Relaxed structures from a DFT study of Al(iPr-amd)(C2H5) adsorbed on Al/Ni-terminated NiAl(110)

They can include metastable forms and reference structures, such as a clean host or a free molecule. Learned potentials proposed many of the starting structures, and made any amorphous part.

A slab (Al57C10H22N2Ni56), relaxed in rev-vdW-DF2 with the first 56 atoms held:
147
Lattice="14.112 0 0 -4.704 11.6418 0 0 0 25" pbc="T T F"
Ni 0 0 6
Ni 7.056 0 6
Al 4.704 0.832 6
Al 11.76 0.832 6
Ni 2.352 1.663 6
Ni 9.408 1.663 6
Al 0 2.495 6
Al 7.056 2.495 6
Ni 4.704 3.326 6
Ni 11.76 3.326 6
Al 2.352 4.158 6
Al 9.408 4.158 6
Ni 0 4.989 6
Ni 7.056 4.989 6
Al -2.352 5.821 6
Al 4.704 5.821 6
Ni 2.352 6.652 6
Ni 9.408 6.652 6
Al 0 7.484 6
Al 7.056 7.484 6
Ni -2.352 8.316 6
Ni 4.704 8.316 6
Al 2.352 9.147 6
Al 9.408 9.147 6
Ni 0 9.979 6
Ni 7.056 9.979 6
Al -2.352 10.81 6
Al 4.704 10.81 6
Ni 3.528 0 8.037
Ni 10.584 0 8.037
Al 1.176 0.832 8.037
Al 8.232 0.832 8.037
Ni 5.88 1.663 8.037
Ni 12.936 1.663 8.037
Al 3.528 2.495 8.037
Al 10.584 2.495 8.037
Ni 1.176 3.326 8.037
Ni 8.232 3.326 8.037
Al -1.176 4.158 8.037
Al 5.88 4.158 8.037
Ni 3.528 4.989 8.037
Ni 10.584 4.989 8.037
Al 1.176 5.821 8.037
Al 8.232 5.821 8.037
Ni -1.176 6.652 8.037
Ni 5.88 6.652 8.037
Al 3.528 7.484 8.037
Al 10.584 7.484 8.037
Ni 1.176 8.316 8.037
Ni 8.232 8.316 8.037
Al -1.176 9.147 8.037
Al 5.88 9.147 8.037
Ni -3.528 9.979 8.037
Ni 3.528 9.979 8.037
Al 1.176 10.81 8.037
Al 8.232 10.81 8.037
Ni 7.06 0.006 10.038
Ni 9.408 1.663 10.047
Ni 11.761 3.323 10.046
Ni -0.003 4.985 10.038
Ni 7.061 4.99 10.033
Ni 2.352 6.657 10.034
Ni 9.41 6.651 10.042
Ni -2.357 8.317 10.043
Ni 4.706 8.317 10.042
Ni 7.053 9.978 10.041
Ni -4.702 11.639 10.041
Al 4.707 0.834 10.067
Al 11.76 0.832 10.078
Ni 2.382 1.667 10.074
Al 0.002 2.49 10.065
Al 7.056 2.497 10.074
Ni 4.684 3.307 10.076
Al 2.35 4.157 10.07
Al 9.411 4.157 10.075
Al -2.352 5.821 10.076
Al 4.707 5.819 10.066
Al -0.004 7.484 10.069
Al 7.058 7.484 10.073
Al 2.352 9.148 10.069
Al 9.403 9.144 10.071
Ni -0.014 9.992 10.056
Al -2.356 10.812 10.068
Al 4.705 10.812 10.074
Ni 3.553 0.003 12.038
Ni 5.864 1.655 11.997
Ni 12.945 1.666 12.005
Ni 1.177 3.33 11.984
Ni 8.241 3.325 12.001
Ni 3.523 4.981 11.985
Ni 10.585 4.986 12.002
Ni -1.176 6.657 12.002
Ni 5.879 6.654 11.993
Ni 1.177 8.309 11.99
Ni 8.23 8.314 12
Ni -3.538 9.972 11.993
Ni 3.532 9.978 11.997
Ni 5.874 11.64 12.001
Al 1.184 0.836 12.145
Al 5.894 4.16 12.141
Al 8.226 0.833 12.2
Al 10.589 2.491 12.199
Al -1.173 4.16 12.192
Al 1.173 5.821 12.181
Al 8.231 5.819 12.199
Al 3.526 7.484 12.181
Al 10.581 7.477 12.19
Al -1.175 9.146 12.177
Al 5.881 9.146 12.2
Al 1.191 10.799 12.158
Al 8.223 10.813 12.181
Al 3.506 2.515 12.489
Al 3.838 0.288 14.383
H 3.635 5.041 14.523
H -3.687 10.115 14.499
H 5.458 3.214 14.627
N 3.618 2.297 14.659
H 1.493 3.956 14.968
H 0.562 9.925 15.047
N 2.157 0.762 15.34
C 2.389 2.053 15.282
C 4.588 3.233 15.313
H 0.057 0.626 15.383
C 4.126 4.685 15.443
H 1.344 11.413 15.522
H 5.005 5.327 15.61
C -3.776 10.308 15.581
C 0.369 10.89 15.552
H 0.405 2.746 15.702
C 1.434 3.127 15.687
C 0.929 0.159 15.884
H 9.398 9.848 15.923
H -2.938 9.807 16.09
H 3.442 4.83 16.292
H 5.523 1.704 16.567
C 5.057 2.692 16.664
H 1.674 3.52 16.688
H -0.944 9.981 17.05
C -0.056 10.629 17.004
H 5.799 3.379 17.097
C 0.836 0.395 17.396
H 4.217 2.616 17.375
H -0.308 11.557 17.541
H 0.738 10.125 17.58
H 0.792 1.461 17.655
H 9.337 11.555 17.788
H -2.997 11.593 17.9

A slab (Al57C10H22N2Ni56), relaxed in rev-vdW-DF2 with the first 56 atoms held:
147
Lattice="14.112 0 0 -4.704 11.6418 0 0 0 25" pbc="T T F"
Ni 0 0 6
Ni 7.056 0 6
Al 4.704 0.832 6
Al 11.76 0.832 6
Ni 2.352 1.663 6
Ni 9.408 1.663 6
Al 0 2.495 6
Al 7.056 2.495 6
Ni 4.704 3.326 6
Ni 11.76 3.326 6
Al 2.352 4.158 6
Al 9.408 4.158 6
Ni 0 4.989 6
Ni 7.056 4.989 6
Al -2.352 5.821 6
Al 4.704 5.821 6
Ni 2.352 6.652 6
Ni 9.408 6.652 6
Al 0 7.484 6
Al 7.056 7.484 6
Ni -2.352 8.316 6
Ni 4.704 8.316 6
Al 2.352 9.147 6
Al 9.408 9.147 6
Ni 0 9.979 6
Ni 7.056 9.979 6
Al -2.352 10.81 6
Al 4.704 10.81 6
Ni 3.528 0 8.037
Ni 10.584 0 8.037
Al 1.176 0.832 8.037
Al 8.232 0.832 8.037
Ni 5.88 1.663 8.037
Ni 12.936 1.663 8.037
Al 3.528 2.495 8.037
Al 10.584 2.495 8.037
Ni 1.176 3.326 8.037
Ni 8.232 3.326 8.037
Al -1.176 4.158 8.037
Al 5.88 4.158 8.037
Ni 3.528 4.989 8.037
Ni 10.584 4.989 8.037
Al 1.176 5.821 8.037
Al 8.232 5.821 8.037
Ni -1.176 6.652 8.037
Ni 5.88 6.652 8.037
Al 3.528 7.484 8.037
Al 10.584 7.484 8.037
Ni 1.176 8.316 8.037
Ni 8.232 8.316 8.037
Al -1.176 9.147 8.037
Al 5.88 9.147 8.037
Ni -3.528 9.979 8.037
Ni 3.528 9.979 8.037
Al 1.176 10.81 8.037
Al 8.232 10.81 8.037
Ni 2.357 1.668 10.039
Ni 9.41 1.659 10.04
Ni 4.705 3.326 10.047
Ni 7.057 4.985 10.045
Ni 9.406 6.647 10.037
Ni 2.357 6.652 10.034
Ni -2.352 8.32 10.033
Ni 4.707 8.313 10.042
Ni 0.004 9.979 10.04
Ni 7.052 9.979 10.044
Ni 2.349 11.64 10.041
Ni 14.096 0.013 10.055
Al 4.706 0.833 10.072
Al 11.757 0.832 10.067
Al 0.004 2.496 10.069
Al 7.057 2.494 10.078
Ni 11.791 3.33 10.076
Al 2.352 4.16 10.074
Al 9.41 4.152 10.063
Ni -0.018 4.97 10.077
Al -2.352 5.82 10.069
Al 4.707 5.82 10.075
Al 0.003 7.481 10.066
Al 7.056 7.484 10.076
Al 2.354 9.146 10.073
Al 9.405 9.146 10.069
Al -2.353 10.811 10.068
Al 4.7 10.806 10.072
Ni 3.533 0 11.992
Ni 5.874 1.66 12.001
Ni 12.96 1.658 12.039
Ni 1.163 3.321 11.998
Ni 8.242 3.329 12.004
Ni 3.538 4.988 12.002
Ni 10.586 4.992 11.979
Ni -1.179 6.642 11.986
Ni 5.882 6.649 12.002
Ni 1.176 8.316 11.993
Ni 8.233 8.318 12.003
Ni -3.526 9.971 11.989
Ni 3.527 9.976 12.001
Ni 5.873 11.634 11.994
Al 10.592 2.498 12.143
Al 1.191 5.822 12.144
Al 1.186 0.823 12.156
Al 8.224 0.834 12.179
Al 3.524 2.497 12.198
Al 5.886 4.153 12.199
Al 8.236 5.822 12.191
Al 3.528 7.482 12.199
Al 10.584 7.484 12.18
Al -1.176 9.146 12.179
Al 5.878 9.14 12.191
Al 1.177 10.808 12.2
Al 8.237 10.805 12.182
Al -1.196 4.174 12.49
Al 13.147 1.922 14.39
H 10.36 0.14 14.529
H -0.996 6.684 14.521
N -1.13 3.942 14.648
H 0.748 4.781 14.671
H 1.881 0.209 14.781
H 10.912 5.677 14.942
C 11.733 3.739 15.25
H 9.353 2.322 15.324
N 11.455 2.46 15.294
C -0.139 4.836 15.332
C -0.543 6.307 15.452
C 10.241 0.372 15.6
H 0.357 6.912 15.642
H 8.968 11.441 15.636
C 1.526 0.703 15.702
C -0.002 0.811 15.733
H 2.022 1.687 15.739
H 9.771 4.501 15.65
C 10.814 4.846 15.654
C 10.223 1.877 15.848
H 4.593 11.558 15.934
H 6.367 11.543 16.151
H -1.242 6.48 16.283
H 1.917 0.106 16.544
H 0.681 3.264 16.617
H -0.34 1.181 16.72
C 0.263 4.275 16.697
H 11.055 5.222 16.661
H 1.025 4.926 17.152
C 10.117 2.156 17.352
H -0.6 4.241 17.383
H 10.049 3.226 17.583
H 9.219 1.666 17.753
H 10.995 1.742 17.871

A slab (Al57C10H22N2Ni56), relaxed in rev-vdW-DF2 with the first 56 atoms held:
147
Lattice="14.112 0 0 -4.704 11.6418 0 0 0 25" pbc="T T F"
Ni 0 0 6
Ni 7.056 0 6
Al 4.704 0.832 6
Al 11.76 0.832 6
Ni 2.352 1.663 6
Ni 9.408 1.663 6
Al 0 2.495 6
Al 7.056 2.495 6
Ni 4.704 3.326 6
Ni 11.76 3.326 6
Al 2.352 4.158 6
Al 9.408 4.158 6
Ni 0 4.989 6
Ni 7.056 4.989 6
Al -2.352 5.821 6
Al 4.704 5.821 6
Ni 2.352 6.652 6
Ni 9.408 6.652 6
Al 0 7.484 6
Al 7.056 7.484 6
Ni -2.352 8.316 6
Ni 4.704 8.316 6
Al 2.352 9.147 6
Al 9.408 9.147 6
Ni 0 9.979 6
Ni 7.056 9.979 6
Al -2.352 10.81 6
Al 4.704 10.81 6
Ni 3.528 0 8.037
Ni 10.584 0 8.037
Al 1.176 0.832 8.037
Al 8.232 0.832 8.037
Ni 5.88 1.663 8.037
Ni 12.936 1.663 8.037
Al 3.528 2.495 8.037
Al 10.584 2.495 8.037
Ni 1.176 3.326 8.037
Ni 8.232 3.326 8.037
Al -1.176 4.158 8.037
Al 5.88 4.158 8.037
Ni 3.528 4.989 8.037
Ni 10.584 4.989 8.037
Al 1.176 5.821 8.037
Al 8.232 5.821 8.037
Ni -1.176 6.652 8.037
Ni 5.88 6.652 8.037
Al 3.528 7.484 8.037
Al 10.584 7.484 8.037
Ni 1.176 8.316 8.037
Ni 8.232 8.316 8.037
Al -1.176 9.147 8.037
Al 5.88 9.147 8.037
Ni -3.528 9.979 8.037
Ni 3.528 9.979 8.037
Al 1.176 10.81 8.037
Al 8.232 10.81 8.037
Ni 2.347 1.667 10.042
Ni 9.411 1.667 10.035
Ni 11.76 3.33 10.04
Ni -0.001 4.986 10.046
Ni 2.354 6.633 10.045
Ni 9.41 6.656 10.036
Ni -2.351 8.318 10.045
Ni 4.71 8.315 10.04
Ni -0.002 9.98 10.044
Ni 7.057 9.981 10.043
Ni 2.344 11.64 10.031
Ni 9.406 11.64 10.041
Al 4.697 0.838 10.065
Al 11.76 0.833 10.074
Al -0.004 2.493 10.073
Al 7.053 2.496 10.072
Ni 4.716 3.353 10.082
Al 2.353 4.153 10.076
Al 9.408 4.163 10.062
Ni 7.035 4.981 10.07
Al -2.351 5.824 10.076
Al 4.704 5.82 10.071
Al -0.001 7.484 10.07
Al 7.062 7.486 10.066
Al 2.35 9.146 10.068
Al 9.409 9.148 10.076
Al -2.353 10.813 10.076
Al 4.704 10.812 10.071
Ni 3.529 0.007 12
Ni 10.581 0.002 11.999
Ni 5.877 1.671 11.984
Ni 12.934 1.661 12.001
Ni 1.153 3.324 12
Ni 8.238 3.327 11.98
Ni 10.578 4.986 11.995
Ni -1.174 6.658 12.003
Ni 5.884 6.658 11.982
Ni 1.167 8.327 11.992
Ni 8.23 8.322 12.003
Ni -3.529 9.977 12.002
Ni 3.528 9.975 11.994
Ni 3.536 5.014 12.055
Al 8.241 5.832 12.147
Al 3.514 7.483 12.14
Al 1.174 0.826 12.19
Al 8.228 0.826 12.165
Al 3.524 2.502 12.154
Al 10.586 2.494 12.187
Al -1.189 4.162 12.193
Al 1.173 5.833 12.178
Al 10.582 7.483 12.196
Al -1.178 9.153 12.198
Al 5.883 9.152 12.181
Al 1.177 10.818 12.194
Al 8.232 10.813 12.199
Al 5.91 4.158 12.473
Al 3.842 5.005 14.407
H 5.741 2.151 14.493
H 8.177 2.936 14.587
H 1.067 3.35 14.586
N 5.732 4.207 14.617
H 3.634 8.43 14.63
H 8.233 5.208 15.021
C 6.088 2.89 15.244
C 6.113 5.394 15.257
N 5.103 6.225 15.333
C 7.579 2.635 15.461
H 5.986 8.132 15.453
H 7.732 1.553 15.605
C 1.549 3.384 15.58
H 2.137 2.455 15.666
C 2.411 4.637 15.737
H 1.762 5.534 15.692
C 7.513 5.703 15.687
H 7.689 6.787 15.657
C 3.849 8.293 15.701
C 5.166 7.564 15.937
H 3.887 9.296 16.15
H 3.012 7.739 16.155
H 0.74 3.33 16.329
H 4.221 2.701 16.367
H 7.967 3.144 16.355
C 5.305 2.666 16.536
H 2.881 4.666 16.738
H 7.707 5.35 16.711
H 5.552 1.677 16.951
H 5.562 3.423 17.295
C 5.43 7.462 17.445
H 6.388 6.982 17.679
H 4.626 6.885 17.925
H 5.44 8.469 17.886

A slab (Al57C10H22N2Ni56), relaxed in rev-vdW-DF2 with the first 56 atoms held:
147
Lattice="14.112 0 0 -4.704 11.6418 0 0 0 25" pbc="T T F"
Ni 0 0 6
Ni 7.056 0 6
Al 4.704 0.832 6
Al 11.76 0.832 6
Ni 2.352 1.663 6
Ni 9.408 1.663 6
Al 0 2.495 6
Al 7.056 2.495 6
Ni 4.704 3.326 6
Ni 11.76 3.326 6
Al 2.352 4.158 6
Al 9.408 4.158 6
Ni 0 4.989 6
Ni 7.056 4.989 6
Al -2.352 5.821 6
Al 4.704 5.821 6
Ni 2.352 6.652 6
Ni 9.408 6.652 6
Al 0 7.484 6
Al 7.056 7.484 6
Ni -2.352 8.316 6
Ni 4.704 8.316 6
Al 2.352 9.147 6
Al 9.408 9.147 6
Ni 0 9.979 6
Ni 7.056 9.979 6
Al -2.352 10.81 6
Al 4.704 10.81 6
Ni 3.528 0 8.037
Ni 10.584 0 8.037
Al 1.176 0.832 8.037
Al 8.232 0.832 8.037
Ni 5.88 1.663 8.037
Ni 12.936 1.663 8.037
Al 3.528 2.495 8.037
Al 10.584 2.495 8.037
Ni 1.176 3.326 8.037
Ni 8.232 3.326 8.037
Al -1.176 4.158 8.037
Al 5.88 4.158 8.037
Ni 3.528 4.989 8.037
Ni 10.584 4.989 8.037
Al 1.176 5.821 8.037
Al 8.232 5.821 8.037
Ni -1.176 6.652 8.037
Ni 5.88 6.652 8.037
Al 3.528 7.484 8.037
Al 10.584 7.484 8.037
Ni 1.176 8.316 8.037
Ni 8.232 8.316 8.037
Al -1.176 9.147 8.037
Al 5.88 9.147 8.037
Ni -3.528 9.979 8.037
Ni 3.528 9.979 8.037
Al 1.176 10.81 8.037
Al 8.232 10.81 8.037
Ni 7.055 0 10.043
Ni 2.351 1.665 10.045
Ni 9.404 1.661 10.035
Ni 4.704 3.327 10.041
Ni 7.056 4.99 10.045
Ni 9.408 6.649 10.042
Ni 2.346 6.651 10.05
Ni 4.708 8.317 10.036
Ni 0.005 9.978 10.041
Ni 7.057 9.978 10.044
Ni -4.703 11.641 10.041
Al 4.704 0.831 10.076
Al 11.761 0.832 10.073
Al 0.001 2.496 10.07
Al 7.054 2.495 10.075
Ni 11.765 3.335 10.053
Al 2.35 4.157 10.07
Al 9.406 4.157 10.075
Ni -0.008 4.998 10.05
Al 4.705 5.821 10.073
Al 11.759 5.819 10.072
Al 0.004 7.485 10.07
Al 7.058 7.484 10.074
Ni -2.339 8.299 10.059
Al 2.354 9.149 10.075
Al 9.41 9.146 10.071
Al -2.35 10.809 10.071
Al 4.705 10.81 10.073
Ni 5.879 1.665 12.001
Ni 12.94 1.673 11.998
Ni 1.18 3.318 11.992
Ni 8.227 3.326 12.002
Ni 3.521 4.992 11.998
Ni 10.583 4.989 11.999
Ni -1.176 6.655 12.048
Ni 5.884 6.652 11.996
Ni 1.181 8.313 12.001
Ni 8.234 8.317 11.999
Ni -3.528 9.982 11.993
Ni 3.531 9.983 12
Ni -1.176 11.64 12.002
Ni 5.88 11.639 11.998
Al 1.177 0.83 12.2
Al 8.232 0.833 12.2
Al 3.528 2.494 12.198
Al 10.576 2.488 12.158
Al -1.157 4.164 12.222
Al 5.877 4.16 12.198
Al 1.166 5.809 12.197
Al 8.232 5.821 12.202
Al 3.54 7.489 12.165
Al 10.579 7.488 12.178
Al 5.881 9.147 12.2
Al -1.176 9.153 12.178
Al 1.177 10.812 12.196
Al 8.233 10.813 12.194
Al -1.176 6.479 14.445
H 11.003 3.809 14.574
H 3.066 5.774 14.748
H 1.84 8.082 14.696
H 12.794 2.011 14.883
H -1.919 8.855 15.147
N -1.403 4.698 15.229
H 10.853 7.733 15.255
H 11.172 1.637 15.5
C 11.623 3.751 15.493
N 0.392 5.947 15.501
C -2.186 7.843 15.504
C 12.048 2.288 15.645
C 2.851 5.718 15.827
C 1.716 7.97 15.786
C -0.26 4.854 15.922
H 2.764 4.653 16.086
H 0.829 8.549 16.083
C 1.576 6.497 16.164
H 2.598 8.413 16.27
H 3.713 6.137 16.369
H 10.335 5.226 16.453
H 12.46 2.066 16.639
H 0.659 3.047 16.598
C 10.716 4.211 16.639
H 9.854 3.533 16.727
C 0.22 3.961 17.027
C -1.983 7.75 17.023
H 1.417 6.448 17.26
H -0.944 7.976 17.308
H -2.208 6.743 17.408
H 11.247 4.212 17.604
H 0.985 4.456 17.634
H -2.63 8.456 17.57
H -0.609 3.66 17.678
